Relaxed structures from a DFT study of an As dangling bond (backed by one As, one Ga and one In) near the interface of Al2O3 on As-terminated In0.5Ga0.5As(001)

They can include metastable forms and reference structures, such as a clean host or a free molecule. Learned potentials proposed many of the starting structures, and made any amorphous part.

A reaction's end (Al58As56Ga24H6In24NO81, net moment 1 μB), relaxed in r2SCAN:
250
Lattice="11.849 0 0 0 11.7451 0 -0.5169 -0.4714 31.2563" pbc="T T T"
As 1.06 0.915 0.199
As 4.086 4.722 0.195
As 7.891 2.122 0.259
As 7.988 7.671 0.281
As 10.578 4.839 0.386
H 5.19 5.746 0.423
As 0.582 6.531 0.494
As 3.391 9.339 0.603
As 9.322 9.656 0.778
In 11.736 2.79 1.577
In 5.689 8.676 1.568
Ga 2.62 11.458 1.596
In 5.642 2.948 1.687
Ga 8.389 0.062 1.768
Ga 2.547 5.722 1.884
Ga 8.915 5.89 1.871
In 11.507 8.613 1.926
As 4.063 1.286 3.026
As 10.032 1.373 3.105
As 7.314 4.389 3.139
As 4.106 7.17 3.198
As 7.188 10.139 3.216
As 1.374 4.116 3.305
As 1.312 10.121 3.268
As 10.041 7.217 3.554
Ga 8.639 2.817 4.59
Ga 2.8 2.709 4.68
In 5.656 5.712 4.71
Ga 2.729 8.637 4.665
In 11.539 11.608 4.67
In 5.604 11.66 4.669
In 11.677 5.62 4.804
Ga 8.594 8.729 4.795
As 1.372 1.282 6.132
As 7.285 1.344 6.095
As 4.064 10.132 6.144
As 4.118 4.187 6.174
As 9.974 4.206 6.178
As 1.403 7.18 6.178
As 7.226 7.214 6.187
As 9.993 10.168 6.208
Ga 8.63 -0.105 7.618
In 11.633 2.76 7.616
Ga 2.748 5.69 7.61
Ga 8.627 5.736 7.616
In 11.619 8.648 7.632
Ga 2.713 11.575 7.633
In 5.722 2.76 7.658
In 5.659 8.695 7.664
As 4.104 1.285 9.106
As 10.022 1.311 9.082
As 1.369 4.255 9.078
As 7.288 4.275 9.109
As 4.086 7.158 9.082
As 9.999 7.187 9.094
As 1.369 10.112 9.111
As 7.289 10.169 9.097
Ga 2.744 2.79 10.536
Ga 8.688 2.805 10.53
In 5.716 -0.144 10.621
In 11.619 -0.148 10.565
In 5.665 5.723 10.591
In 11.588 5.692 10.556
Ga 2.728 8.603 10.554
Ga 8.651 8.693 10.564
As 1.357 1.367 11.998
As 7.336 1.393 12.028
As 1.33 7.152 12.015
As 7.271 7.211 12.017
As 4.145 10.03 11.999
As 10.042 10.145 12.049
As 4.092 4.22 12.064
As 10.044 4.189 12.055
Ga 2.764 -0.172 13.311
Ga 8.631 5.696 13.408
Ga 8.734 -0.033 13.486
Ga 2.646 5.654 13.49
In -0.218 8.644 13.518
In -0.19 2.776 13.611
In 5.769 2.83 13.568
In 5.721 8.627 13.609
As 4.117 1.228 14.793
As 1.402 10.237 14.825
As 3.982 7.094 14.941
As 9.944 7.124 14.874
As 7.39 10.26 14.893
As 10.109 1.321 15.149
As 1.37 4.23 15.147
As 7.3 4.405 15.062
Ga 2.831 8.845 16.277
Ga 8.76 8.765 16.314
In 5.607 -0.214 16.38
Ga 2.768 2.503 16.421
Ga 8.686 2.914 16.468
In 11.51 5.774 16.479
In -0.105 -0.245 16.633
In 5.503 5.706 16.585
As 0.736 7.96 17.503
As 6.568 7.96 17.508
H 8.418 0.305 17.729
As 2.115 0.562 17.796
As 7.314 1.347 17.77
As 4.56 3.491 17.754
As 10.62 9.446 17.927
As 4.65 9.585 17.866
As 9.989 4.493 18.237
H 1.055 7.662 18.954
Al 3.024 3.956 19.444
O 9.633 -0.236 19.73
O 1.425 4.673 19.742
Al -0.149 3.754 19.848
O 6.898 5.9 19.814
Al 6.939 7.853 19.899
O 0.02 1.968 19.966
Al 8.652 5.713 19.965
Al 1.592 1.061 20.095
Al 7.493 1.748 20.195
O 6.967 9.63 20.162
O 4.558 0.37 20.302
O 8.793 7.49 20.394
Al 10.429 1.052 20.499
O 9.161 2.337 20.513
Al 8.364 10.674 20.511
O 3.843 5.171 20.554
Al 5.664 10.839 20.62
O 2.764 2.502 20.657
O 6.13 2.807 20.702
Al 4.527 1.981 20.757
Al 5.499 5.757 20.873
O 7.162 0.173 20.958
Al 2.152 5.852 21.036
O 5.481 7.527 21.075
O 1.167 -0.105 21.305
O 2.663 7.529 21.398
O 11.158 3.895 21.563
O 8.765 4.965 21.593
O 0.413 6.409 21.588
Al 9.875 8.253 21.651
O -0.281 8.91 21.856
O 9.151 9.874 21.877
Al 9.372 3.33 22.004
Al 4.172 8.336 21.996
O 4.779 10.05 22.007
O 10.522 0.73 22.273
O 6.271 5.143 22.398
Al 1.111 7.867 22.386
Al 0.673 10.421 22.4
O 4.444 2.677 22.49
Al 6.216 3.341 22.456
O 1.997 4.759 22.487
O 7.832 2.563 22.642
Al 0.197 5.003 22.609
Al 2.728 3.194 22.74
Al 7.962 5.908 22.911
O 9.324 7.171 22.981
O 1.967 9.407 23.025
Al 9.758 10.842 23.231
O 1.256 2.407 23.318
Al 11.432 1.801 23.364
Al 4.852 10.995 23.569
O 5.939 0.77 23.735
O 10.141 2.991 23.657
O 4.142 7.733 23.699
O 11.429 10.752 23.844
O 8.519 0.041 24.031
Al 7.521 1.497 24.023
O 3.583 0.537 24.086
O 1.279 7.294 24.081
O 7.127 7.068 24.212
O 6.156 3.171 24.306
O -0.384 5.175 24.298
Al 4.676 1.962 24.414
O 8.359 4.862 24.375
O 6.191 10.036 24.374
Al 2.628 8.585 24.544
O 9.082 9.451 24.523
O 3.254 3.312 24.599
Al 8.836 7.731 24.611
Al 5.432 7.202 24.767
O 3.823 9.987 24.824
Al 9.996 4.271 24.889
Al 7.763 10.473 24.996
O -0.026 1.393 25.055
Al 6.725 4.646 25.097
Al 1.532 2.396 25.207
O 5.163 5.497 25.246
Al 0.882 6.04 25.294
Al -0.133 -0.308 25.47
Al 3.06 -0.272 25.629
O 7.934 1.666 25.828
Al 3.658 4.628 25.778
O 1.424 10.736 25.834
O 2.544 5.918 25.918
O 9.574 6.996 25.969
Al 5.352 9.868 25.985
O 4.975 1.992 26.244
O 1.012 3.737 26.204
O 2.491 1.32 26.261
O 5.363 8.106 26.296
O 2.317 8.447 26.305
O 9.899 3.441 26.442
O 10.341 0.007 26.567
O 7.127 10.265 26.62
Al 9.568 1.63 26.65
O 6.853 4.111 26.745
Al 6.59 2.347 26.761
O 0.36 6.688 26.868
O 4.433 11.132 26.866
O 11.243 9.26 27.114
Al 10.685 7.564 27.166
Al 1.213 9.593 27.258
O 3.56 3.891 27.428
Al 2.196 6.998 27.445
Al 3.532 2.076 27.498
Al 1.125 3.701 27.95
Al 5.246 7.642 28.029
O 3.871 6.554 28.245
Al 10.692 10.709 28.155
O 0.594 11.193 28.235
Al 9.719 3.74 28.28
Al 6.787 4.864 28.337
Al 7.69 10.089 28.302
O 9.389 1.988 28.407
O 6.91 2.08 28.44
O 6.636 6.604 28.379
O 8.395 8.542 28.5
O 1.883 2.185 28.573
O 1.791 8.484 28.631
Al 4.768 11.268 28.631
O -0.472 4.147 28.664
O 8.502 4.957 28.739
O 1.716 5.326 28.687
O 9.027 11.201 28.71
O 10.386 6.82 28.786
O 4.736 9.171 28.769
O 4.46 1.388 28.876
Al 3.65 4.917 28.96
O 6.531 11.237 29.031
Al 8.456 6.886 29.054
Al 8.017 0.866 29.217
O 5.443 4.15 29.226
O 3.033 11.068 29.21
Al 1.613 0.501 29.273
Al -0.057 5.77 29.322
Al 3.099 9.296 29.561
Al 5.665 2.396 29.697
H -0.044 9.074 29.754
N 10.97 9.656 29.8
H 10.18 9.054 30.02
H 11.123 10.309 30.585

A reaction's end (Al58As56Ga24H6In24NO81, net moment 1 μB), relaxed in r2SCAN:
250
Lattice="11.849 0 0 0 11.7451 0 -0.5169 -0.4714 31.2563" pbc="T T T"
As 7.944 2.188 0.211
As 4.12 4.696 0.19
As 7.871 7.303 0.187
As 9.738 9.89 0.181
As 1.179 0.995 0.264
As 10.707 4.894 0.391
H 5.24 5.718 0.358
As 0.676 6.616 0.507
As 3.87 9.746 0.622
H 2.909 8.662 1.029
Ga 8.819 0.071 1.565
In 0 2.876 1.614
In 5.743 2.94 1.647
In 5.997 8.538 1.659
Ga 8.945 5.834 1.834
In 11.456 8.736 1.843
Ga 2.654 11.624 1.771
Ga 2.628 5.738 1.871
As 4.189 1.353 3.091
As 10.16 1.464 3.122
As 7.46 10.226 3.066
As 7.385 4.362 3.153
As 4.202 7.201 3.177
As 1.38 10.101 3.248
As 1.478 4.183 3.339
As 10.08 7.26 3.46
Ga 8.727 2.841 4.612
In 5.806 11.631 4.575
In 11.65 11.652 4.649
Ga 2.898 2.767 4.717
In 5.762 5.74 4.7
Ga 2.839 8.682 4.667
Ga 8.694 8.788 4.736
In 11.733 5.715 4.762
As 1.463 1.32 6.13
As 7.378 1.353 6.088
As 4.199 10.185 6.097
As 4.215 4.246 6.186
As 10.063 4.271 6.158
As 1.489 7.224 6.159
As 7.321 7.274 6.151
As 10.095 10.203 6.181
Ga 8.723 -0.086 7.607
In 5.811 2.78 7.644
In 11.703 2.802 7.597
Ga 2.818 5.732 7.609
Ga 8.704 5.785 7.597
In 5.742 8.722 7.645
In 11.705 8.69 7.62
Ga 2.823 11.609 7.604
As 4.184 1.32 9.097
As 10.098 1.347 9.069
As 1.437 4.287 9.068
As 7.366 4.311 9.09
As 4.159 7.198 9.072
As 10.076 7.228 9.08
As 1.461 10.153 9.088
As 7.368 10.195 9.084
In -0.156 -0.121 10.546
Ga 2.807 2.817 10.526
Ga 8.751 2.833 10.519
In 11.646 5.718 10.546
Ga 2.796 8.636 10.545
In 5.788 -0.122 10.608
In 5.728 5.744 10.576
Ga 8.72 8.721 10.557
As 1.414 1.396 11.99
As 7.394 1.421 12.02
As 10.098 4.219 12.049
As 1.387 7.183 12.001
As 7.331 7.236 12.004
As 4.207 10.062 11.992
As 10.106 10.176 12.038
As 4.147 4.249 12.054
Ga 2.814 -0.149 13.303
Ga 8.674 5.717 13.407
Ga 8.785 -0.012 13.48
Ga 2.69 5.677 13.48
In -0.171 8.66 13.511
In -0.148 2.795 13.604
In 5.81 2.846 13.561
In 5.774 8.644 13.599
As 4.153 1.25 14.794
As 1.445 10.259 14.815
As 4.026 7.116 14.929
As 9.987 7.144 14.874
As 7.436 10.276 14.887
As 10.142 1.345 15.146
As 1.405 4.252 15.141
As 7.331 4.424 15.058
Ga 8.8 8.785 16.32
Ga 2.864 8.859 16.267
In 5.644 -0.202 16.368
Ga 2.792 2.52 16.418
Ga 8.708 2.932 16.47
In 11.535 5.78 16.488
In -0.076 -0.233 16.619
In 5.526 5.719 16.584
As 0.773 7.971 17.495
As 6.598 7.971 17.511
H 8.433 0.328 17.74
As 2.126 0.583 17.801
As 7.326 1.365 17.766
As 4.558 3.516 17.768
As 10.66 9.461 17.933
As 4.681 9.601 17.858
As 9.98 4.5 18.234
H 1.109 7.691 18.946
Al 2.989 3.945 19.446
O 9.586 -0.281 19.747
O 1.385 4.651 19.745
O 6.858 5.885 19.821
Al -0.183 3.721 19.852
Al 6.9 7.831 19.913
O -0.02 1.932 19.972
Al 8.615 5.696 19.966
Al 1.559 1.034 20.105
Al 7.452 1.729 20.199
O 6.919 9.6 20.197
O 4.498 0.347 20.313
O 8.757 7.468 20.406
Al 10.389 1.01 20.507
O 9.127 2.303 20.516
Al 8.311 10.649 20.539
O 3.797 5.156 20.567
Al 5.603 10.811 20.618
O 2.723 2.489 20.666
O 6.084 2.785 20.705
Al 4.484 1.958 20.766
Al 5.455 5.735 20.879
O 7.104 0.154 20.95
Al 2.1 5.835 21.043
O 5.429 7.503 21.083
O 1.133 -0.138 21.313
O 2.603 7.514 21.41
O 11.115 3.87 21.562
O 8.723 4.938 21.59
O 0.358 6.39 21.598
Al 9.827 8.227 21.671
O -0.335 8.89 21.878
O 9.096 9.843 21.902
Al 9.329 3.302 22.001
Al 4.116 8.309 22.006
O 4.711 10.025 22.009
O 10.487 0.68 22.279
O 6.231 5.115 22.402
Al 1.054 7.842 22.411
Al 0.62 10.401 22.42
O 4.399 2.649 22.497
Al 6.172 3.313 22.46
O 1.946 4.74 22.49
O 7.785 2.528 22.635
Al 0.147 4.979 22.614
Al 2.678 3.173 22.727
Al 7.925 5.877 22.913
O 9.274 7.145 22.999
O 1.898 9.379 23.063
O 1.207 2.384 23.306
Al 9.709 10.794 23.263
Al 11.388 1.766 23.36
O 10.094 2.951 23.646
Al 4.78 10.964 23.574
O 5.879 0.737 23.737
O 4.078 7.705 23.706
O 11.381 10.722 23.88
O 8.453 -0.006 24.031
Al 7.469 1.459 24.016
O 3.519 0.503 24.094
O 1.217 7.254 24.104
O 7.077 7.018 24.231
O 6.113 3.14 24.308
O 11.407 5.141 24.301
Al 4.617 1.933 24.408
O 8.32 4.825 24.368
O 6.113 9.998 24.374
O 3.197 3.292 24.591
Al 8.787 7.691 24.639
Al 2.556 8.543 24.581
O 9.018 9.414 24.552
Al 5.374 7.17 24.76
O 3.74 9.956 24.845
Al 9.948 4.222 24.883
Al 7.684 10.435 25.001
O -0.068 1.375 25.052
Al 6.676 4.633 25.082
Al 1.483 2.386 25.195
O 5.104 5.464 25.236
Al 0.82 5.991 25.321
Al -0.187 -0.314 25.5
Al 2.985 -0.299 25.644
O 7.888 1.629 25.817
Al 3.599 4.609 25.772
O 2.495 5.908 25.93
O 1.345 10.728 25.935
O 9.531 6.965 25.997
Al 5.274 9.839 25.99
O 4.915 1.973 26.235
O 0.967 3.741 26.186
O 2.432 1.309 26.253
O 5.285 8.075 26.28
O 9.858 3.391 26.432
O 2.222 8.432 26.351
O 10.317 -0.018 26.612
O 7.032 10.24 26.623
Al 9.511 1.582 26.666
Al 6.537 2.329 26.722
O 6.817 4.085 26.724
O 0.301 6.654 26.894
O 4.37 11.123 26.864
Al 10.621 7.519 27.224
O 11.161 9.211 27.285
Al 1.122 9.565 27.35
O 3.494 3.867 27.419
Al 3.479 2.059 27.488
Al 2.134 6.961 27.471
Al 1.084 3.685 27.938
Al 5.205 7.591 28.001
Al 9.679 3.712 28.258
Al 6.756 4.833 28.318
O 3.821 6.525 28.254
O 6.598 6.565 28.308
Al 7.592 10.053 28.307
Al 10.588 10.664 28.286
O 6.838 2.039 28.395
O 9.332 1.969 28.414
O 0.504 11.127 28.374
O 8.315 8.507 28.472
O 1.822 2.154 28.557
O 11.335 4.115 28.649
Al 4.718 11.293 28.614
O 8.465 4.914 28.725
O 1.673 5.291 28.698
O 1.759 8.436 28.7
O 4.707 9.121 28.741
O 8.903 11.203 28.652
O 10.327 6.776 28.837
O 4.398 1.385 28.884
Al 3.611 4.885 28.956
Al 8.402 6.858 29.054
O 6.445 11.212 29.056
Al 7.943 0.862 29.198
O 5.398 4.124 29.187
O 2.994 11.038 29.193
Al 1.58 0.485 29.292
Al -0.116 5.72 29.368
Al 3.09 9.271 29.508
Al 5.634 2.39 29.679
H 11.212 8.996 30.075
N 10.674 9.862 30.128
H 11.283 10.514 30.667

A reaction's end (Al58As56Ga24H6In24NO81, net moment 1 μB), relaxed in r2SCAN:
250
Lattice="11.849 0 0 0 11.7451 0 -0.5169 -0.4714 31.2563" pbc="T T T"
As 1.06 0.915 0.199
As 4.086 4.722 0.195
As 7.891 2.122 0.259
As 7.988 7.671 0.281
As 10.577 4.838 0.386
H 5.189 5.746 0.423
As 0.581 6.531 0.494
As 3.391 9.339 0.603
As 9.322 9.656 0.777
In 11.736 2.79 1.577
In 5.689 8.676 1.568
Ga 2.619 11.458 1.596
In 5.642 2.948 1.687
Ga 8.389 0.061 1.768
Ga 2.547 5.722 1.884
Ga 8.914 5.89 1.871
In 11.507 8.613 1.926
As 4.063 1.286 3.026
As 10.032 1.373 3.105
As 7.314 4.388 3.139
As 4.106 7.17 3.198
As 7.187 10.139 3.216
As 1.373 4.116 3.305
As 1.312 10.121 3.268
As 10.04 7.217 3.554
Ga 8.639 2.817 4.59
Ga 2.8 2.708 4.68
In 5.656 5.712 4.71
Ga 2.728 8.636 4.665
In 11.539 11.608 4.67
In 5.603 11.66 4.669
In 11.677 5.619 4.804
Ga 8.593 8.729 4.795
As 1.372 1.282 6.132
As 7.285 1.344 6.095
As 4.064 10.132 6.144
As 4.117 4.186 6.174
As 9.973 4.206 6.178
As 1.402 7.179 6.178
As 7.226 7.214 6.187
As 9.993 10.168 6.208
Ga 8.629 -0.105 7.618
In 11.633 2.76 7.616
Ga 2.748 5.69 7.61
Ga 8.626 5.736 7.616
In 11.619 8.648 7.632
Ga 2.713 11.575 7.633
In 5.721 2.759 7.658
In 5.659 8.695 7.664
As 4.104 1.284 9.106
As 10.022 1.311 9.083
As 1.368 4.255 9.078
As 7.288 4.275 9.109
As 4.085 7.157 9.082
As 9.999 7.187 9.094
As 1.368 10.112 9.111
As 7.289 10.168 9.097
Ga 2.744 2.789 10.536
Ga 8.688 2.804 10.53
In 5.716 -0.144 10.621
In 11.619 -0.148 10.565
In 5.664 5.723 10.591
In 11.587 5.692 10.556
Ga 2.728 8.602 10.554
Ga 8.651 8.693 10.564
As 1.356 1.367 11.998
As 7.336 1.393 12.028
As 1.33 7.152 12.015
As 7.271 7.211 12.017
As 4.145 10.03 11.999
As 10.041 10.144 12.049
As 4.091 4.22 12.064
As 10.044 4.189 12.055
Ga 2.764 -0.172 13.311
Ga 8.63 5.696 13.408
Ga 8.734 -0.033 13.486
Ga 2.646 5.653 13.49
In -0.218 8.644 13.518
In -0.19 2.776 13.611
In 5.769 2.83 13.568
In 5.721 8.627 13.609
As 4.117 1.228 14.794
As 1.402 10.237 14.825
As 3.982 7.094 14.941
As 9.944 7.123 14.874
As 7.389 10.26 14.893
As 10.108 1.321 15.149
As 1.37 4.23 15.147
As 7.3 4.405 15.062
Ga 2.831 8.845 16.277
Ga 8.76 8.765 16.314
In 5.607 -0.214 16.38
Ga 2.768 2.503 16.421
Ga 8.686 2.914 16.468
In 11.51 5.773 16.479
In -0.105 -0.245 16.633
In 5.503 5.706 16.585
As 0.736 7.96 17.503
As 6.568 7.96 17.508
H 8.418 0.305 17.729
As 2.115 0.562 17.796
As 7.314 1.346 17.77
As 4.56 3.491 17.754
As 10.619 9.446 17.927
As 4.65 9.585 17.866
As 9.989 4.493 18.237
H 1.054 7.662 18.954
Al 3.024 3.957 19.444
O 9.634 -0.236 19.73
O 1.425 4.673 19.742
Al -0.148 3.754 19.848
O 6.898 5.9 19.814
Al 6.94 7.853 19.899
O 0.021 1.968 19.966
Al 8.652 5.713 19.965
Al 1.592 1.061 20.095
Al 7.493 1.748 20.195
O 6.968 9.63 20.162
O 4.558 0.37 20.302
O 8.794 7.49 20.394
Al 10.429 1.052 20.499
O 9.162 2.337 20.513
Al 8.364 10.674 20.511
O 3.844 5.171 20.554
Al 5.664 10.84 20.62
O 2.764 2.502 20.657
O 6.131 2.807 20.702
Al 4.528 1.982 20.757
Al 5.499 5.757 20.873
O 7.163 0.173 20.958
Al 2.153 5.852 21.036
O 5.481 7.527 21.075
O 1.167 -0.105 21.305
O 2.664 7.53 21.399
O 11.158 3.895 21.563
O 8.766 4.965 21.593
O 0.413 6.409 21.588
Al 9.875 8.254 21.651
O -0.281 8.91 21.856
O 9.151 9.875 21.877
Al 9.372 3.33 22.004
Al 4.172 8.336 21.997
O 4.779 10.05 22.007
O 10.522 0.73 22.273
O 6.272 5.143 22.398
Al 1.112 7.867 22.386
Al 0.674 10.421 22.4
O 4.444 2.677 22.49
Al 6.216 3.341 22.456
O 1.997 4.759 22.487
O 7.833 2.564 22.642
Al 0.198 5.003 22.608
Al 2.728 3.194 22.74
Al 7.963 5.908 22.911
O 9.324 7.171 22.981
O 1.968 9.407 23.025
Al 9.758 10.842 23.231
O 1.256 2.408 23.317
Al 11.432 1.801 23.364
Al 4.852 10.995 23.569
O 5.939 0.77 23.735
O 10.142 2.992 23.657
O 4.142 7.733 23.699
O 11.429 10.752 23.844
O 8.519 0.041 24.031
Al 7.522 1.497 24.023
O 3.583 0.537 24.086
O 1.28 7.294 24.081
O 7.127 7.068 24.212
O 6.157 3.171 24.306
O -0.383 5.175 24.298
Al 4.677 1.962 24.414
O 8.36 4.862 24.375
O 6.191 10.036 24.374
Al 2.628 8.585 24.544
O 9.082 9.451 24.523
O 3.254 3.313 24.599
Al 8.836 7.731 24.611
Al 5.432 7.202 24.767
O 3.823 9.987 24.824
Al 9.997 4.271 24.889
Al 7.763 10.474 24.996
O -0.025 1.393 25.055
Al 6.725 4.646 25.097
Al 1.532 2.396 25.207
O 5.163 5.497 25.246
Al 0.883 6.039 25.294
Al -0.133 -0.308 25.47
Al 3.061 -0.272 25.629
O 7.934 1.667 25.828
Al 3.659 4.628 25.778
O 1.425 10.736 25.834
O 2.545 5.918 25.918
O 9.574 6.996 25.968
Al 5.352 9.868 25.985
O 4.976 1.992 26.244
O 1.013 3.738 26.204
O 2.491 1.321 26.261
O 5.363 8.107 26.296
O 2.317 8.447 26.305
O 9.899 3.441 26.442
O 10.342 0.008 26.567
O 7.127 10.265 26.62
Al 9.568 1.63 26.65
O 6.854 4.111 26.745
Al 6.59 2.347 26.761
O 0.361 6.688 26.868
O 4.433 11.132 26.866
O 11.244 9.26 27.114
Al 10.685 7.564 27.166
Al 1.213 9.593 27.258
O 3.561 3.891 27.427
Al 2.197 6.998 27.445
Al 3.532 2.076 27.498
Al 1.126 3.702 27.95
Al 5.247 7.642 28.029
O 3.871 6.555 28.245
Al 10.693 10.709 28.155
O 0.594 11.193 28.235
Al 9.719 3.741 28.28
Al 6.788 4.864 28.337
Al 7.691 10.089 28.302
O 9.39 1.988 28.407
O 6.91 2.08 28.44
O 6.636 6.604 28.379
O 8.396 8.542 28.499
O 1.883 2.185 28.573
O 1.791 8.484 28.631
Al 4.769 11.268 28.631
O -0.471 4.147 28.664
O 8.502 4.957 28.738
O 1.716 5.326 28.687
O 9.028 11.201 28.71
O 10.386 6.82 28.786
O 4.737 9.171 28.769
O 4.46 1.388 28.876
Al 3.65 4.917 28.96
O 6.531 11.237 29.03
Al 8.457 6.886 29.054
Al 8.017 0.867 29.217
O 5.443 4.15 29.226
O 3.033 11.068 29.21
Al 1.613 0.501 29.273
Al -0.057 5.77 29.322
Al 3.099 9.296 29.561
Al 5.665 2.397 29.697
H -0.044 9.074 29.753
N 10.97 9.656 29.8
H 10.181 9.054 30.019
H 11.123 10.309 30.585
